Relaxed point defects in ZrSn2O6 (P42/mnm)

Each is one defect in a periodic cell, named by the atoms that it adds and removes. Nearby atoms may have rearranged, and its site needn't be the most stable one. Unless it was free, the lattice is the bulk crystal's, which may come from another functional.

Sn in place of one O atom (O47Sn17Zr8, charge +3, atomic moments summing to 0.8 μB), loosely relaxed in r2SCAN:
72
Lattice="9.6064 0 0 0 9.6064 0 0 0 9.6621" pbc="T T T"
O 3.33 8.144 0.023
O 1.562 1.437 0.062
O 8.195 8.084 0.053
O 8.571 1.092 1.329
Sn 2.521 2.521 1.54
Sn 7.159 2.565 1.518
O 0.935 3.805 1.621
O 8.663 5.688 1.645
O 3.882 5.775 1.61
Sn 2.394 7.129 1.563
Sn 7.174 7.097 1.584
O 5.758 8.612 1.604
O 1.04 8.696 1.638
O 3.937 0.965 1.692
O 5.662 3.875 1.669
Sn 1.727 0.228 3.235
Sn 8.545 0.341 3.196
O 6.574 1.277 3.176
O 8.141 3.305 3.199
O 3.307 3.399 3.182
Sn 0.022 4.765 3.208
Sn 4.766 4.878 3.216
O 1.49 6.233 3.182
O 6.26 6.228 3.23
O 8.042 8.057 3.18
O 3.211 8.309 3.211
Sn 4.945 9.565 3.21
O 3.904 0.95 4.738
O 0.969 3.849 4.818
O 5.569 3.855 4.826
O 3.844 5.719 4.848
O 8.719 5.673 4.827
O 5.769 8.669 4.832
Zr 7.15 2.591 4.932
Zr 2.308 7.08 4.904
Zr 7.239 7.131 4.887
O 1.008 8.728 4.852
Zr 2.639 2.645 4.972
O 8.547 1.034 5.075
Sn 0.049 0.043 6.443
O 1.536 1.502 6.366
O 6.181 1.515 6.446
O 3.377 8.115 6.412
O 8.217 8.142 6.43
Sn 4.808 9.586 6.422
O 8.11 3.405 6.491
Sn 0.02 4.771 6.461
Sn 4.826 4.893 6.486
O 1.459 6.233 6.511
O 6.284 6.282 6.482
O 3.379 3.432 6.597
O 3.832 0.896 8.003
O 8.701 0.964 8.045
O 0.922 3.798 8.044
O 5.761 3.885 8.006
O 8.7 5.772 8.011
O 0.999 8.71 7.997
O 5.804 8.696 8.033
Sn 2.371 2.342 8.072
Sn 7.186 2.363 8.055
O 3.877 5.807 8.059
Sn 2.439 7.254 8.056
Sn 7.277 7.254 8.058
Zr 4.81 0 9.631
O 3.359 3.347 9.591
O 8.043 3.444 9.59
Zr 4.847 4.812 9.603
Zr 9.596 4.821 9.629
O 1.462 6.301 9.621
O 6.315 6.268 9.612
Zr 0.054 9.564 9.645
O 6.184 1.565 9.658

Sn in place of one O atom (O47Sn17Zr8, charge +1, atomic moments summing to 0.8 μB), loosely relaxed in r2SCAN:
72
Lattice="9.6064 0 0 0 9.6064 0 0 0 9.6621" pbc="T T T"
O 8.188 8.042 0.042
O 3.356 8.149 0.002
O 8.484 1.059 1.231
Sn 7.157 2.56 1.51
Sn 2.428 2.414 1.581
O 0.919 3.874 1.592
O 8.654 5.705 1.645
O 3.908 5.824 1.613
Sn 7.16 7.088 1.584
Sn 2.416 7.181 1.57
O 5.746 8.572 1.607
O 1.097 8.74 1.609
O 4.077 0.972 1.664
O 5.684 3.893 1.666
Sn 8.608 0.368 3.191
O 6.588 1.274 3.163
O 8.145 3.303 3.202
O 3.332 3.454 3.174
Sn 0.026 4.771 3.196
Sn 4.769 4.883 3.226
O 1.502 6.246 3.17
O 6.274 6.205 3.245
O 7.998 8.077 3.173
O 3.199 8.338 3.241
Sn 4.943 9.562 3.211
Sn 1.618 0.329 3.314
O 4.061 1.012 4.777
O 0.972 3.838 4.797
O 5.58 3.852 4.839
O 8.751 5.699 4.816
O 5.771 8.653 4.838
Zr 7.133 2.539 4.93
Zr 2.653 2.586 4.905
O 3.873 5.749 4.864
Zr 2.311 7.095 4.895
Zr 7.268 7.159 4.883
O 0.974 8.636 4.944
O 8.422 0.972 5.167
O 1.529 1.491 6.373
Sn 0.034 4.766 6.441
O 3.391 8.124 6.421
Sn 4.834 9.587 6.437
Sn 0.038 0.038 6.458
O 6.156 1.553 6.5
O 8.107 3.423 6.466
Sn 4.82 4.876 6.485
O 1.497 6.201 6.512
O 6.285 6.263 6.467
O 8.202 8.117 6.458
O 3.37 3.409 6.574
O 3.839 0.885 8.008
O 8.682 0.956 8.042
Sn 2.379 2.348 8.05
O 0.923 3.817 8.032
O 5.754 3.898 8.021
O 8.708 5.766 7.99
O 0.969 8.67 8
O 5.823 8.684 8.034
Sn 7.211 2.391 8.052
O 3.867 5.793 8.06
Sn 7.261 7.215 8.061
Sn 2.441 7.26 8.053
Zr 4.822 0.027 9.64
O 1.506 1.421 9.596
O 6.169 1.609 9.624
O 3.317 3.319 9.642
O 8.053 3.467 9.59
Zr 0.014 4.832 9.626
Zr 4.797 4.781 9.623
O 6.296 6.236 9.613
O 1.483 6.313 9.634
Zr 0.036 9.56 9.659

Sn in place of one O atom (O47Sn17Zr8, charge +5, atomic moments summing to 0.7 μB), loosely relaxed in r2SCAN:
72
Lattice="9.6064 0 0 0 9.6064 0 0 0 9.6621" pbc="T T T"
O 6.195 1.506 0.043
O 1.564 1.481 0.087
O 8.217 8.14 0.072
O 3.222 8.192 0.068
Sn 2.521 2.676 1.462
O 5.742 8.609 1.533
O 8.7 1.073 1.562
Sn 7.19 2.494 1.578
O 0.918 3.858 1.626
O 5.687 3.86 1.644
O 3.838 5.691 1.604
O 8.644 5.717 1.636
Sn 2.378 7.074 1.57
Sn 7.163 7.102 1.562
O 3.727 0.891 1.826
O 0.998 8.853 1.865
Sn 9.031 0.036 3.206
Sn 2.269 0.206 3.246
O 6.474 1.366 3.191
O 3.298 3.35 3.172
O 8.109 3.372 3.213
Sn 4.801 4.833 3.207
Sn 9.572 4.792 3.21
O 1.426 6.273 3.178
O 6.213 6.268 3.216
O 3.374 8.134 3.207
O 7.937 8.07 3.192
Sn 5.143 9.498 3.209
O 3.776 0.887 4.636
O 0.962 8.833 4.625
O 0.96 3.905 4.818
O 5.611 3.876 4.844
O 3.775 5.622 4.845
O 8.698 5.695 4.843
O 8.7 1.042 4.866
Zr 7.158 2.524 4.88
Zr 2.301 7.003 4.909
Zr 7.188 7.081 4.904
O 5.744 8.651 4.897
Zr 2.601 2.756 5.006
O 1.526 1.522 6.337
Sn 0.04 0.081 6.413
O 6.186 1.456 6.42
O 3.288 8.139 6.376
O 8.218 8.188 6.393
Sn 4.757 9.574 6.43
O 8.125 3.326 6.478
Sn 9.57 4.761 6.473
Sn 4.837 4.892 6.502
O 1.397 6.257 6.516
O 6.261 6.314 6.518
O 3.404 3.43 6.62
O 3.799 0.898 7.99
O 8.688 0.967 8.049
O 5.779 3.885 8.01
O 8.653 5.778 8.009
O 0.988 8.759 7.982
Sn 2.351 2.354 8.055
Sn 7.145 2.356 8.057
O 0.919 3.822 8.051
O 3.866 5.835 8.066
Sn 2.393 7.252 8.066
Sn 7.292 7.315 8.057
O 5.743 8.688 8.054
O 3.415 3.343 9.518
Zr 0.047 0.028 9.618
O 8.07 3.35 9.621
Zr 4.889 4.838 9.602
Zr 9.526 4.824 9.617
O 1.386 6.346 9.638
O 6.327 6.3 9.586
Zr 4.766 9.604 9.609

Sn in place of one O atom (O47Sn17Zr8, charge -3, atomic moments summing to 0.7 μB), loosely relaxed in r2SCAN:
72
Lattice="9.6064 0 0 0 9.6064 0 0 0 9.6621" pbc="T T T"
O 8.088 3.437 0.011
Zr 0.045 9.513 0.004
O 4.103 1.199 1.323
O 8.54 0.994 1.373
O 3.839 5.718 1.383
O 0.978 8.567 1.5
O 5.763 8.583 1.47
Sn 2.423 2.363 1.638
Sn 7.139 2.486 1.576
O 0.87 3.827 1.615
O 8.621 5.693 1.632
Sn 2.393 7.134 1.554
Sn 7.176 7.125 1.57
O 5.75 3.979 1.698
O 6.371 1.36 3.092
O 3.401 3.637 3.076
O 1.325 6.195 3.121
O 8.038 8.223 3.056
Sn 4.864 9.454 3.143
Sn 9.209 0.249 3.189
Sn 9.52 4.698 3.223
Sn 4.683 5.229 3.213
O 3.578 7.382 3.245
O 8.099 3.238 3.266
O 6.323 6.363 3.286
Sn 2.202 0.512 3.749
O 0.983 3.865 4.812
O 5.568 3.979 4.81
O 8.684 5.696 4.831
Zr 2.125 7.184 4.785
Zr 6.777 2.295 4.877
Zr 2.897 2.99 4.93
Zr 7.554 7.446 4.904
O 5.868 8.73 4.902
O 8.348 0.847 4.998
O 3.584 5.51 4.984
O 0.302 8.234 4.998
O 4.432 1.496 5.052
O 8.076 3.337 6.345
O 3.286 8.172 6.316
Sn 0.005 0.093 6.44
O 1.525 1.522 6.377
Sn 9.571 4.734 6.427
O 6.349 6.337 6.355
Sn 4.815 9.601 6.423
Sn 4.877 4.981 6.487
O 1.46 6.184 6.533
O 6.318 1.42 6.668
O 8.084 8.251 6.689
O 3.386 3.516 6.786
O 3.819 0.892 7.982
Sn 7.334 2.456 8.05
O 0.834 3.777 8.031
O 5.841 3.935 7.965
O 8.63 5.702 8.005
Sn 2.454 7.25 8.014
O 5.678 8.584 7.989
O 0.983 8.686 7.973
O 8.776 1.016 8.058
Sn 2.33 2.312 8.071
O 3.979 5.883 8.083
Sn 7.147 7.153 8.079
Zr 4.831 0.038 9.609
O 1.458 1.426 9.648
O 6.275 1.605 9.576
O 3.208 3.368 9.631
Zr 4.837 4.629 9.642
Zr 0.032 4.812 9.649
O 1.484 6.262 9.572
O 8.14 8.046 9.647
O 6.291 6.185 9.651
O 3.296 8.18 9.655

Sn in place of one Zr atom (O96Sn33Zr15, charge -1, atomic moments summing to 0.8 μB), loosely relaxed in r2SCAN:
144
Lattice="-9.6064 -9.6064 0 9.6064 -9.6064 0 0 -9.6064 9.6621" pbc="T T T"
O -1.486 -15.877 0
Zr -0.001 -14.415 0
O -3.324 -12.93 0.001
O 1.475 -12.929 0
O -6.27 -11.093 0.001
O -1.478 -11.084 0.001
O 3.322 -11.083 -0.001
Zr -4.808 -9.609 0
Zr 0 -9.607 0
Zr 4.808 -9.606 0
O -8.144 -8.143 0
O -3.323 -8.132 0.001
O 1.477 -8.13 -0.001
O 6.269 -8.121 -0.001
O -6.287 -6.288 0.001
O -1.475 -6.285 0.001
O 3.324 -6.284 -0.001
Zr -4.803 -4.804 0
Zr 0.001 -4.8 0
Zr 4.802 -4.803 0
O -3.32 -3.32 -0.001
O 1.486 -3.338 0.001
O -1.464 -1.464 0
Sn 0 0 0.001
O -0.939 -18.275 1.612
Sn -2.398 -16.815 1.605
Sn 2.39 -16.823 1.611
O -3.86 -15.352 1.627
O 0.943 -15.349 1.628
O -5.746 -13.467 1.628
O -0.942 -13.463 1.627
O 3.859 -13.466 1.624
Sn -7.209 -12.004 1.606
Sn -2.402 -12.008 1.612
Sn 2.401 -12.008 1.61
Sn 7.215 -11.998 1.611
O -8.668 -10.545 1.612
O -3.856 -10.548 1.628
O 0.942 -10.548 1.628
O 5.743 -10.548 1.627
O -5.743 -8.664 1.628
O -0.942 -8.665 1.628
O 3.856 -8.665 1.626
Sn -2.401 -7.206 1.61
Sn 2.401 -7.205 1.611
O -3.859 -5.748 1.624
O 0.941 -5.75 1.628
O -0.942 -3.864 1.628
O -1.459 -20.674 3.212
Sn 0 -19.213 3.207
O -3.345 -17.755 3.206
O 1.461 -17.753 3.212
O -6.262 -15.868 3.206
O -1.458 -15.868 3.207
O 3.346 -15.867 3.202
Sn -4.803 -14.41 3.218
Sn 0.001 -14.412 3.222
Sn 4.803 -14.41 3.219
O -8.15 -12.95 3.207
O -3.345 -12.951 3.206
O 6.259 -12.953 3.201
O 1.458 -12.95 3.205
O -6.262 -11.063 3.208
O -1.46 -11.066 3.207
O 3.343 -11.066 3.204
Sn -4.805 -9.606 3.222
Sn 0 -9.607 3.228
Sn 4.805 -9.607 3.221
O -3.344 -8.148 3.205
O 1.458 -8.148 3.206
O -1.459 -6.264 3.204
Sn -0.001 -4.802 3.221
O 0.924 -20.136 4.828
O -0.923 -18.289 4.828
O 3.882 -18.288 4.833
Zr -7.203 -16.81 4.836
Zr -2.4 -16.813 4.828
Zr 2.403 -16.81 4.826
O -3.88 -15.332 4.83
O 0.925 -15.332 4.833
O 5.726 -15.334 4.832
O -5.726 -13.486 4.83
O -0.925 -13.488 4.829
O 3.879 -13.488 4.832
O 8.681 -13.489 4.833
Zr -7.207 -12.007 4.828
Zr -2.403 -12.011 4.837
Zr 2.4 -12.007 4.834
Zr 7.202 -12.011 4.826
O -3.882 -10.533 4.829
O 0.923 -10.531 4.834
O 5.725 -10.532 4.833
O -0.924 -8.684 4.834
O 3.881 -8.682 4.829
Zr -2.4 -7.207 4.835
O 0.925 -5.725 4.829
Sn 0.001 -24.019 6.441
Sn -4.805 -19.213 6.441
Sn -0.001 -19.213 6.435
Sn 4.805 -19.214 6.44
Sn -4.803 -14.41 6.444
Sn -0.001 -14.409 6.441
Sn 4.803 -14.41 6.444
O 1.459 -8.146 6.45
O 1.459 -22.557 6.458
O -1.459 -20.673 6.455
O 3.344 -20.672 6.457
O -3.343 -17.755 6.458
O 1.459 -17.755 6.456
O 6.261 -17.757 6.455
O -6.26 -15.867 6.46
O -1.459 -15.87 6.458
O 3.345 -15.869 6.457
O 8.149 -15.87 6.455
O -3.347 -12.954 6.461
O 1.457 -12.952 6.455
O 6.261 -12.953 6.457
O -1.46 -11.067 6.451
O 3.344 -11.065 6.456
Sn 0 -9.607 6.455
O 0.942 -24.956 8.034
O -0.942 -23.071 8.035
O 3.858 -23.073 8.038
O -3.856 -20.155 8.036
O 0.942 -20.156 8.034
O 5.742 -20.156 8.034
O -5.743 -18.272 8.035
O -0.942 -18.272 8.035
O 3.856 -18.273 8.034
O -3.859 -15.355 8.038
O 0.941 -15.358 8.035
O 5.746 -15.354 8.035
O -0.942 -13.47 8.035
O 3.86 -13.468 8.035
Sn -2.402 -21.615 8.051
Sn 2.401 -21.615 8.052
O 8.667 -18.276 8.05
Sn -7.216 -16.823 8.051
Sn -2.401 -16.813 8.052
Sn 2.402 -16.812 8.051
Sn 7.209 -16.816 8.056
Sn -2.391 -11.998 8.051
Sn 2.398 -12.005 8.057
O 0.937 -10.546 8.051
